Relaxed structures: P-3m1 PdTe2(0001) on Fm-3m Ir(111)

4 cells of PdTe2(0001) on 9 of Ir(111), with [1-210] along [10-1]; the film is strained by +0.2% and +0.2% in the plane and −0.1% along its normal. The learned potential PET-MAD placed the film on the substrate, for up to three pairs of terminations. DFT then relaxed up to 6 Å on each side of the interface, with the rest of the substrate held and the rest of the film rigid, and the same atoms of each slab alone.

The interface (54 Ir, 12 Pd and 24 Te atoms), relaxed in r2SCAN+rVV10:
90
Lattice="8.1302 0 0 -4.0651 7.0409 0 0 0 40.32" pbc="T T F"
Ir 1.359 0.781 6.957
Ir 4.069 0.781 6.957
Ir 6.779 0.781 6.957
Ir 0.004 3.128 6.957
Ir 2.714 3.128 6.957
Ir 5.424 3.128 6.957
Ir -1.351 5.475 6.957
Ir 1.359 5.475 6.957
Ir 4.069 5.475 6.957
Ir 0.003 1.563 9.122
Ir 2.713 1.563 9.122
Ir 5.423 1.563 9.122
Ir -1.352 3.91 9.122
Ir 1.358 3.91 9.122
Ir 4.068 3.91 9.122
Ir -2.707 6.257 9.122
Ir 0.003 6.257 9.122
Ir 2.713 6.257 9.122
Ir 0 0 11.323
Ir 2.71 0 11.323
Ir 5.42 0 11.323
Ir -1.355 2.347 11.323
Ir 1.355 2.347 11.323
Ir 4.065 2.347 11.323
Ir -2.71 4.694 11.323
Ir 0 4.694 11.323
Ir 2.71 4.694 11.323
Ir 4.068 0.781 13.543
Ir 6.786 0.779 13.546
Ir 5.429 3.12 13.543
Ir -1.342 5.473 13.543
Ir 1.363 5.469 13.546
Ir 4.072 5.472 13.542
Ir 1.363 0.777 13.554
Ir 0.008 3.125 13.552
Ir 2.719 3.125 13.554
Ir 5.415 1.561 15.748
Ir 0 6.264 15.748
Ir 2.71 6.258 15.744
Ir 0.002 1.569 15.751
Ir 2.702 1.569 15.759
Ir -1.357 3.913 15.762
Ir 1.352 3.907 15.751
Ir 4.07 3.914 15.758
Ir -2.71 6.254 15.758
Ir 5.414 0.003 17.913
Ir 4.065 2.358 17.946
Ir 6.76 2.356 17.947
Ir -0.016 4.703 17.947
Ir 2.712 4.701 17.942
Ir -1.364 7.035 17.945
Ir 4.06 7.036 17.942
Ir 1.346 2.352 17.978
Ir 5.413 4.698 17.992
Te -0.649 1.176 20.215
Te 3.367 1.183 20.221
Te 1.365 4.662 20.215
Te 5.407 4.699 20.568
Pd 1.364 7.032 21.584
Pd 1.357 0.023 21.818
Pd -0.649 3.5 21.785
Pd 3.366 3.502 21.819
Te 1.362 2.339 23.14
Te 5.443 2.25 23.082
Te -0.586 5.891 23.081
Te 3.322 5.902 23.113
Te 3.388 1.17 25.478
Te 7.453 1.17 25.478
Te 1.355 4.69 25.478
Te 5.42 4.69 25.478
Pd -0.677 3.517 26.84
Pd 3.388 3.517 26.84
Pd -2.71 7.037 26.84
Pd 1.355 7.037 26.84
Te 1.355 2.344 28.201
Te 5.42 2.344 28.201
Te -0.677 5.864 28.201
Te 3.388 5.864 28.201
Te 3.386 1.167 30.657
Te 7.451 1.167 30.657
Te 1.354 4.687 30.657
Te 5.419 4.687 30.657
Pd -0.677 3.515 31.995
Pd 3.387 3.515 31.995
Pd -2.71 7.035 31.995
Pd 1.355 7.035 31.995
Te 1.354 2.342 33.357
Te 5.419 2.342 33.357
Te -0.678 5.862 33.357
Te 3.387 5.862 33.357

The strained slab of P-3m1 PdTe2(0001) alone (12 Pd and 24 Te atoms), relaxed in r2SCAN+rVV10:
36
Lattice="8.1302 0 0 -4.0651 7.0409 0 0 0 26.88" pbc="T T F"
Te 3.381 1.174 6.951
Te 7.446 1.174 6.951
Te 1.348 4.695 6.951
Te 5.413 4.695 6.951
Pd -0.68 3.519 8.312
Pd 3.385 3.519 8.312
Pd -2.713 7.039 8.312
Pd 1.352 7.039 8.312
Te 1.36 2.341 9.653
Te 5.425 2.341 9.653
Te -0.673 5.861 9.653
Te 3.392 5.861 9.653
Te -0.675 1.17 12.078
Te 3.391 1.17 12.078
Te -2.707 4.691 12.078
Te 1.358 4.691 12.078
Pd -0.675 3.517 13.44
Pd 3.39 3.517 13.44
Pd -2.707 7.038 13.44
Pd 1.358 7.038 13.44
Te 1.358 2.344 14.801
Te 5.423 2.344 14.801
Te -0.675 5.864 14.801
Te 3.39 5.864 14.801
Te 3.389 1.167 17.257
Te 7.454 1.167 17.257
Te 1.357 4.688 17.257
Te 5.422 4.688 17.257
Pd -0.675 3.515 18.595
Pd 3.39 3.515 18.595
Pd -2.707 7.036 18.595
Pd 1.358 7.036 18.595
Te 1.357 2.342 19.957
Te 5.422 2.342 19.957
Te -0.676 5.863 19.957
Te 3.389 5.863 19.957
